Relaxed crystal structures

Cs4MgBr6 (R-3c), relaxed in r2SCAN+rVV10:
{"group": "R-3c", "cell": {"a": 13.261, "c": 17.066}, "sites": [["Cs", "6a", 0, 0, 0.25], ["Cs", "18e", 0.3646, 0, 0.25], ["Mg", "6b", 0, 0, 0], ["Br", "36f", 0.0206, 0.1778, 0.4079]]}

Cs2MgBr4 (Pnma), relaxed in r2SCAN+rVV10:
{"group": "Pnma", "cell": {"a": 10.216, "b": 7.717, "c": 13.567}, "sites": [["Cs", "4c", 0.1318, 0.25, 0.0934], ["Cs", "4c", 1.0237, 0.75, 0.3291], ["Mg", "4c", 0.2314, 0.25, 0.4224], ["Br", "4c", 0.9902, 0.25, 0.4006], ["Br", "4c", 0.314, 0.25, 0.5943], ["Br", "8d", 0.3291, 0.9917, 0.345]]}

Cs2MgBr4 (Pnma), relaxed in r2SCAN:
{"group": "Pnma", "cell": {"a": 10.303, "b": 7.847, "c": 13.972}, "sites": [["Cs", "4c", 0.1303, 0.25, 0.0841], ["Cs", "4c", 0.0209, 0.75, 0.3245], ["Mg", "4c", 0.2289, 0.25, 0.4236], ["Br", "4c", 0.989, 0.25, 0.4085], ["Br", "4c", 0.3138, 0.25, 0.5909], ["Br", "8d", 0.3257, 0.9949, 0.3473]]}

Cs2MgTe2 (Ibam), relaxed in r2SCAN+rVV10:
{"group": "Ibam", "cell": {"a": 7.98, "b": 15.29, "c": 7.247}, "sites": [["Cs", "8j", 0.1666, 0.3536, 0], ["Mg", "4a", 0, 0, 0.25], ["Te", "8j", 0.1868, 0.1018, 0]]}

Cs6MgTe4 (P63mc), relaxed in r2SCAN+rVV10:
{"group": "P6_3mc", "cell": {"a": 11.816, "c": 8.936}, "sites": [["Cs", "6c", 0.1484, 0.8516, 0], ["Cs", "6c", 0.4751, 0.5249, 0.306], ["Mg", "2b", "1/3", "2/3", 0.6899], ["Te", "2b", "1/3", "2/3", 0.0094], ["Te", "6c", 0.1997, 0.8003, 0.5943]]}

Cs2Te2 (P63/mmc), relaxed in r2SCAN+rVV10:
{"group": "P6_3/mmc", "cell": {"a": 6.194, "c": 12.048}, "sites": [["Cs", "2a", 0, 0, 0], ["Cs", "2c", "1/3", "2/3", 0.25], ["Te", "4f", "1/3", "2/3", 0.6342]]}
